Relaxed surfaces of Zr3GeSi (Cmmm)

Miller indices refer to the conventional cell with roughly a = 10.1 Å, b = 10.2 Å, c = 3.7 Å. A slab's termination, or an adsorbate's site, needn't be the most stable one. Unless it was free, the lattice is the bulk crystal's, which may come from another functional.

A (131) slab (16 Ge, 16 Si and 48 Zr atoms), relaxed in r2SCAN:
80
Lattice="10.3394 0 0 4.9221 15.2044 0 0 0 24.7237" pbc="T T F"
Zr 2.744 0.841 7.767
Ge 7.056 1.48 8.294
Ge 4.374 9.103 8.305
Si 3.037 5.272 8.432
Zr 9.815 1.909 8.463
Zr 7.129 9.487 8.464
Si 10.665 12.875 8.46
Ge 5.52 14.545 8.687
Zr 4.696 3.002 8.788
Zr 7.696 4.186 8.807
Ge 8.192 6.928 8.757
Zr 12.335 10.597 8.792
Zr 4.953 11.784 8.783
Si 1.872 3.177 8.921
Zr 10.572 5.463 8.863
Zr 7.883 13.078 8.927
Si 9.501 10.846 9.011
Zr 5.365 6.537 9.214
Zr 13.016 14.129 9.203
Zr 5.108 0.008 9.774
Zr 2.54 7.57 9.898
Zr 9.853 8.656 10.612
Zr 2.22 1.054 10.714
Ge 9.73 0.604 10.859
Si 5.785 4.41 10.87
Ge 7.01 8.196 10.856
Si 13.436 12.004 10.856
Zr 7.362 2.067 11.11
Zr 10.297 3.373 11.123
Zr 4.662 9.675 11.114
Zr 2.973 4.604 11.181
Zr 7.626 10.964 11.168
Zr 10.628 12.24 11.2
Ge 10.99 6.11 11.411
Si 12.2 9.893 11.429
Si 4.578 2.301 11.461
Zr 8.119 5.682 11.528
Zr 5.424 13.296 11.543
Ge 8.281 13.709 11.503
Zr 5.135 6.734 12.35
Zr 12.805 14.329 12.374
Zr 4.899 0.176 13.196
Ge 9.658 7.354 13.22
Zr 12.516 7.767 13.181
Si 8.439 3.557 13.263
Si 5.74 11.17 13.295
Ge 6.949 14.953 13.312
Zr 10.045 1.255 13.543
Zr 7.312 8.822 13.524
Zr 2.721 2.486 13.601
Zr 5.655 3.792 13.614
Zr 10.314 10.099 13.555
Zr 13.278 11.388 13.61
Si 7.233 1.448 13.853
Ge 3.288 5.255 13.865
Si 4.504 9.059 13.867
Ge 10.93 12.866 13.867
Zr 10.798 4.804 14.009
Zr 8.087 12.407 14.112
Zr 5.061 13.493 14.826
Zr 7.91 5.85 14.949
Zr 4.924 6.933 15.521
Zr 12.575 14.526 15.51
Si 8.439 10.217 15.712
Si 11.146 2.681 15.802
Zr 10.057 7.985 15.797
Zr 2.446 0.395 15.861
Zr 5.322 1.673 15.917
Zr 8.322 2.856 15.936
Zr 12.987 9.278 15.941
Zr 5.605 10.466 15.932
Ge 12.42 6.518 16.037
Ge 9.748 14.135 15.967
Si 9.981 0.586 16.292
Zr 3.203 3.949 16.261
Si 7.274 8.188 16.264
Zr 10.811 11.576 16.259
Ge 5.962 4.378 16.43
Ge 13.566 11.959 16.418
Zr 10.274 5.018 16.957

A (131) slab with H added as an adsorbate (16 Ge, 1 H, 16 Si and 48 Zr atoms), relaxed in r2SCAN with the first 41 atoms held:
81
Lattice="10.3394 0 0 4.9221 15.2044 0 0 0 24.7237" pbc="T T F"
Zr 2.744 0.841 6.517
Ge 7.056 1.48 7.044
Ge 4.374 9.103 7.055
Zr 9.815 1.909 7.213
Si 3.037 5.272 7.182
Zr 7.129 9.487 7.214
Si 10.665 12.875 7.21
Ge 5.52 14.545 7.437
Zr 4.696 3.002 7.538
Ge 8.192 6.928 7.507
Zr 12.335 10.597 7.542
Zr 4.953 11.784 7.533
Zr 7.696 4.186 7.557
Zr 10.572 5.463 7.613
Si 1.872 3.177 7.671
Zr 7.883 13.078 7.677
Si 9.501 10.846 7.761
Zr 5.365 6.537 7.964
Zr 13.016 14.129 7.953
Zr 5.108 0.008 8.524
Zr 2.54 7.57 8.648
Zr 9.853 8.656 9.362
Zr 2.22 1.054 9.464
Ge 9.73 0.604 9.609
Si 5.785 4.41 9.62
Ge 7.01 8.196 9.606
Si 13.436 12.004 9.606
Zr 7.362 2.067 9.86
Zr 10.297 3.373 9.873
Zr 2.973 4.604 9.931
Zr 4.662 9.675 9.864
Zr 7.626 10.964 9.918
Zr 10.628 12.24 9.95
Si 4.578 2.301 10.211
Ge 10.99 6.11 10.161
Si 12.2 9.893 10.179
Zr 8.119 5.682 10.278
Zr 5.424 13.296 10.293
Ge 8.281 13.709 10.253
Zr 5.135 6.734 11.1
Zr 12.805 14.329 11.124
Zr 4.905 0.178 11.936
Zr 12.516 7.764 11.931
Si 8.443 3.555 12.009
Ge 9.66 7.359 11.968
Si 5.74 11.169 12.045
Ge 6.96 14.953 12.081
Zr 10.056 1.251 12.291
Zr 2.712 2.49 12.341
Zr 7.314 8.824 12.275
Zr 10.317 10.098 12.309
Zr 5.66 3.79 12.365
Zr 13.278 11.385 12.362
Si 7.245 1.446 12.597
Ge 3.289 5.25 12.626
Si 4.507 9.054 12.622
Ge 10.93 12.865 12.618
Zr 10.797 4.812 12.754
Zr 8.084 12.412 12.878
Zr 5.051 13.485 13.566
Zr 7.907 5.853 13.688
Zr 4.919 6.92 14.28
Zr 12.577 14.529 14.258
Si 11.12 2.696 14.523
Zr 10.067 7.979 14.547
Si 8.443 10.214 14.468
Zr 2.455 0.468 14.63
Zr 5.311 1.686 14.643
Zr 8.32 2.854 14.683
Zr 12.988 9.279 14.694
Zr 5.605 10.471 14.681
Ge 9.751 14.13 14.68
Ge 12.432 6.514 14.805
Si 9.986 0.584 15.041
Zr 3.192 3.896 15.026
Si 7.274 8.188 15.013
Zr 10.809 11.577 15.014
Ge 5.972 4.386 15.171
Ge 13.563 11.961 15.171
Zr 10.247 5.032 15.696
H 3.587 1.915 15.796

A (131) slab with H added as an adsorbate (16 Ge, 1 H, 16 Si and 48 Zr atoms), relaxed in r2SCAN with the first 41 atoms held:
81
Lattice="10.3394 0 0 4.9221 15.2044 0 0 0 24.7237" pbc="T T F"
Zr 2.744 0.841 6.517
Ge 7.056 1.48 7.044
Ge 4.374 9.103 7.055
Zr 9.815 1.909 7.213
Si 3.037 5.272 7.182
Zr 7.129 9.487 7.214
Si 10.665 12.875 7.21
Ge 5.52 14.545 7.437
Zr 4.696 3.002 7.538
Ge 8.192 6.928 7.507
Zr 12.335 10.597 7.542
Zr 4.953 11.784 7.533
Zr 7.696 4.186 7.557
Zr 10.572 5.463 7.613
Si 1.872 3.177 7.671
Zr 7.883 13.078 7.677
Si 9.501 10.846 7.761
Zr 5.365 6.537 7.964
Zr 13.016 14.129 7.953
Zr 5.108 0.008 8.524
Zr 2.54 7.57 8.648
Zr 9.853 8.656 9.362
Zr 2.22 1.054 9.464
Ge 9.73 0.604 9.609
Si 5.785 4.41 9.62
Ge 7.01 8.196 9.606
Si 13.436 12.004 9.606
Zr 7.362 2.067 9.86
Zr 10.297 3.373 9.873
Zr 2.973 4.604 9.931
Zr 4.662 9.675 9.864
Zr 7.626 10.964 9.918
Zr 10.628 12.24 9.95
Si 4.578 2.301 10.211
Ge 10.99 6.11 10.161
Si 12.2 9.893 10.179
Zr 8.119 5.682 10.278
Zr 5.424 13.296 10.293
Ge 8.281 13.709 10.253
Zr 5.135 6.734 11.1
Zr 12.805 14.329 11.124
Zr 4.891 0.173 11.942
Zr 12.514 7.769 11.933
Si 8.441 3.559 12.021
Ge 9.657 7.356 11.975
Si 5.737 11.166 12.043
Ge 6.947 14.956 12.049
Zr 10.042 1.252 12.301
Zr 2.716 2.492 12.346
Zr 7.314 8.825 12.278
Zr 10.316 10.107 12.307
Zr 5.656 3.796 12.365
Zr 13.272 11.384 12.362
Si 7.231 1.44 12.556
Ge 3.286 5.26 12.616
Si 4.505 9.06 12.615
Ge 10.937 12.884 12.622
Zr 10.798 4.809 12.768
Zr 8.09 12.402 12.852
Zr 5.066 13.485 13.562
Zr 7.909 5.84 13.715
Zr 4.923 6.94 14.269
Zr 12.551 14.613 14.346
Zr 10.057 7.994 14.547
Si 8.438 10.222 14.467
Zr 2.438 0.387 14.595
Si 11.142 2.686 14.555
Zr 5.304 1.679 14.651
Zr 8.31 2.783 14.693
Zr 12.993 9.29 14.695
Zr 5.602 10.472 14.681
Ge 9.73 14.127 14.693
Ge 12.414 6.53 14.788
Si 10.043 0.57 15.024
Zr 3.188 3.968 15.019
Si 7.275 8.19 15.016
Zr 10.819 11.58 15.004
Ge 5.954 4.378 15.173
Ge 13.565 11.988 15.164
H 7.127 1.18 15.457
Zr 10.257 5.033 15.714
